Relaxed structures from a DFT study of a free-standing (101) film of 5 cation layers cut from tetragonal (P42/nmc) ZrO2; indexed on a 3.6 × 3.6 × 5.2 Å cell, with 4 H2O taken up on each face per 45 Å² cell

They can include metastable forms, forms that only their symmetry keeps from distorting, and reference structures, such as a clean host or a free molecule. Many lattices were held, and may come from another functional. Learned potentials proposed many of the starting structures, and made any amorphous part.

A film (16 H, 48 O and 20 Zr atoms), relaxed in r2SCAN+rVV10:
84
Lattice="7.1895 0 0 3.5947 6.3247 0 0 0 31.6" pbc="T T F"
H 1.785 1.207 6.993
H 5.38 1.207 6.993
H 2.828 3.244 7.481
H 4.34 3.243 7.481
H 6.422 3.244 7.481
H 7.935 3.243 7.481
O 3.584 3.873 7.571
O 7.179 3.873 7.571
O 1.786 1.882 7.676
O 5.38 1.882 7.676
H 3.582 6.23 7.869
H 7.177 6.23 7.869
O 3.583 0.036 8.822
O 7.177 0.036 8.822
O 5.381 3.633 9.55
O 8.976 3.633 9.55
Zr 1.786 1.434 9.761
Zr 5.381 1.434 9.761
Zr 3.585 4.487 9.918
Zr 7.179 4.487 9.918
O 3.583 2.123 10.448
O 7.178 2.123 10.448
O 5.379 5.911 10.721
O 8.973 5.911 10.721
O 3.582 4.383 11.941
O 7.176 4.383 11.941
O 1.785 1.676 12.276
O 5.38 1.676 12.276
Zr 5.379 5.714 12.801
Zr 8.974 5.714 12.801
Zr 3.582 2.5 12.857
Zr 7.177 2.5 12.857
O 3.581 0.211 13.411
O 7.176 0.211 13.411
O 5.378 3.843 13.726
O 8.973 3.843 13.726
O 3.581 2.361 14.907
O 7.176 2.361 14.907
O 5.377 5.98 15.213
O 8.972 5.98 15.213
Zr 3.579 0.488 15.82
Zr 7.174 0.488 15.82
Zr 5.377 3.68 15.78
Zr 8.972 3.68 15.78
O 3.58 4.514 16.386
O 7.174 4.514 16.386
O 1.783 1.807 16.692
O 5.378 1.807 16.692
O 3.58 0.325 17.873
O 7.175 0.325 17.873
O 5.377 3.957 18.189
O 8.972 3.957 18.189
Zr 1.781 1.668 18.743
Zr 5.376 1.668 18.743
Zr 3.58 4.779 18.798
Zr 7.175 4.779 18.798
O 3.579 2.492 19.323
O 7.174 2.492 19.323
O 5.377 6.11 19.66
O 8.972 6.11 19.66
O 3.581 4.582 20.879
O 7.175 4.582 20.879
O 1.781 2.046 21.152
O 5.375 2.046 21.152
Zr 5.375 6.006 21.682
Zr 8.97 6.006 21.682
Zr 3.578 2.735 21.838
Zr 7.172 2.735 21.838
O 3.578 0.535 22.05
O 7.173 0.535 22.05
O 5.377 4.132 22.779
O 8.971 4.132 22.779
H 5.379 4.263 23.731
H 8.973 4.263 23.731
O 3.579 2.287 23.924
O 7.174 2.287 23.924
O 1.781 0.295 24.03
O 5.376 0.295 24.03
H 1.025 0.926 24.119
H 2.538 0.924 24.12
H 4.62 0.926 24.119
H 6.133 0.924 24.12
H 3.583 2.961 24.607
H 7.178 2.961 24.607

A film (16 H, 48 O and 20 Zr atoms), relaxed in r2SCAN+rVV10:
84
Lattice="7.1895 0 0 3.5947 6.3247 0 0 0 31.7" pbc="T T F"
H 2.183 1.148 6.977
H 4.579 3.953 7.285
H 3.114 3.39 7.429
H 7.926 2.855 7.488
O 2.175 1.889 7.591
O 3.686 4.185 7.569
H 4.262 1.79 7.678
H 6.375 2.654 7.673
O 7.096 3.325 7.744
H 6.916 0.119 7.971
O 5.111 1.422 7.96
H 7.399 6.313 8.153
O 6.736 6.007 8.794
O 7.209 0.209 8.885
O 9.132 3.59 9.485
Zr 1.895 1.381 9.68
O 5.374 3.592 9.753
Zr 5.516 1.461 10.044
Zr 7.311 4.342 9.966
Zr 3.66 4.624 9.983
O 3.581 1.851 10.608
O 7.356 2.182 10.59
O 8.961 5.831 10.727
O 5.142 5.997 10.86
O 3.503 4.289 11.98
O 7.15 4.402 11.989
O 5.463 1.653 12.301
O 1.814 1.621 12.611
Zr 3.64 2.452 12.945
Zr 5.411 5.737 12.901
Zr 9.003 5.657 12.867
Zr 7.237 2.526 12.978
O 7.16 0.133 13.529
O 3.658 0.185 13.502
O 5.374 3.819 13.796
O 8.914 3.857 13.84
O 7.158 2.334 15.014
O 3.591 2.351 14.998
O 5.408 5.968 15.288
O 8.987 5.95 15.368
Zr 3.604 0.478 15.929
Zr 7.197 0.458 15.919
Zr 5.392 3.657 15.859
Zr 8.986 3.677 15.901
O 3.608 4.496 16.483
O 7.176 4.488 16.495
O 1.793 1.791 16.791
O 5.37 1.8 16.8
O 3.584 0.308 17.98
O 7.185 0.308 17.974
O 5.388 3.941 18.311
O 8.988 3.95 18.279
Zr 1.795 1.65 18.841
Zr 5.388 1.659 18.846
Zr 3.595 4.766 18.911
Zr 7.186 4.761 18.909
O 3.586 2.477 19.432
O 7.192 2.479 19.421
O 5.384 6.099 19.77
O 8.982 6.099 19.767
O 3.588 4.57 20.99
O 7.185 4.567 20.988
O 1.792 2.032 21.268
O 5.39 2.037 21.26
Zr 5.388 5.996 21.793
Zr 8.984 5.993 21.79
Zr 3.591 2.721 21.948
Zr 7.186 2.722 21.956
O 3.592 0.523 22.159
O 7.184 0.523 22.165
O 5.387 4.122 22.89
O 8.98 4.121 22.89
H 5.386 4.253 23.842
H 8.982 4.257 23.841
O 3.591 2.275 24.035
O 7.184 2.276 24.04
O 1.796 0.285 24.141
O 5.386 0.28 24.143
H 1.038 0.912 24.233
H 2.551 0.916 24.23
H 4.631 0.91 24.232
H 6.143 0.909 24.234
H 3.59 2.95 24.717
H 7.185 2.951 24.723

A film (16 H, 48 O and 20 Zr atoms), relaxed in r2SCAN+rVV10:
84
Lattice="7.1895 0 0 3.5947 6.3247 0 0 0 31.8" pbc="T T F"
H 1.795 1.187 6.999
H 5.389 1.187 6.998
H 2.836 3.224 7.485
H 4.348 3.224 7.485
H 6.431 3.225 7.484
H 7.943 3.224 7.485
O 3.592 3.854 7.574
O 7.188 3.854 7.573
O 1.794 1.861 7.682
O 5.389 1.861 7.681
H 3.592 6.212 7.877
H 7.187 6.211 7.877
O 3.592 0.017 8.829
O 7.187 0.017 8.829
O 5.39 3.614 9.554
O 8.984 3.614 9.555
Zr 1.794 1.415 9.768
Zr 5.389 1.415 9.767
Zr 3.592 4.467 9.923
Zr 7.187 4.467 9.924
O 3.592 2.104 10.453
O 7.186 2.104 10.454
O 5.389 5.892 10.726
O 8.984 5.892 10.726
O 3.592 4.364 11.947
O 7.186 4.364 11.946
O 1.795 1.657 12.283
O 5.388 1.657 12.284
Zr 5.389 5.695 12.805
Zr 8.985 5.696 12.805
Zr 3.592 2.483 12.865
Zr 7.186 2.481 12.867
O 3.591 0.19 13.421
O 7.186 0.194 13.414
O 5.391 3.825 13.733
O 8.983 3.825 13.731
O 3.593 2.343 14.912
O 7.19 2.342 14.917
O 5.385 5.961 15.219
O 8.986 5.961 15.217
Zr 3.591 0.468 15.818
Zr 7.185 0.469 15.828
Zr 5.386 3.662 15.789
Zr 8.978 3.661 15.785
O 3.586 4.493 16.394
O 7.183 4.503 16.382
O 1.801 1.786 16.697
O 5.39 1.787 16.698
O 3.607 0.305 17.88
O 7.2 0.311 17.881
O 5.396 3.944 18.192
O 8.964 3.935 18.194
Zr 1.778 1.648 18.746
Zr 5.359 1.632 18.748
Zr 3.586 4.754 18.801
Zr 7.183 4.773 18.81
O 3.573 2.483 19.293
O 7.163 2.465 19.359
O 5.414 6.1 19.677
O 9.003 6.08 19.674
O 3.675 4.566 20.854
O 7.227 4.584 20.904
O 5.332 1.974 21.134
O 1.777 2.017 21.154
Zr 7.122 2.691 21.724
Zr 5.336 5.983 21.699
Zr 8.933 5.998 21.719
Zr 3.55 2.741 21.868
O 3.541 0.509 22.114
O 7.165 0.523 22.121
O 5.305 4.102 22.772
O 9.268 4.204 22.788
H 8.706 3.926 23.535
H 5.68 3.868 23.633
O 7.274 2.771 23.811
O 3.555 2.264 23.962
O 5.32 0.305 24.063
O 1.781 0.364 24.216
H 6.221 0.614 24.218
H 2.495 1.076 24.2
H 4.735 1.103 24.159
H 7.748 2.051 24.246
H 3.492 3.03 24.539
H 5.723 6.009 24.802
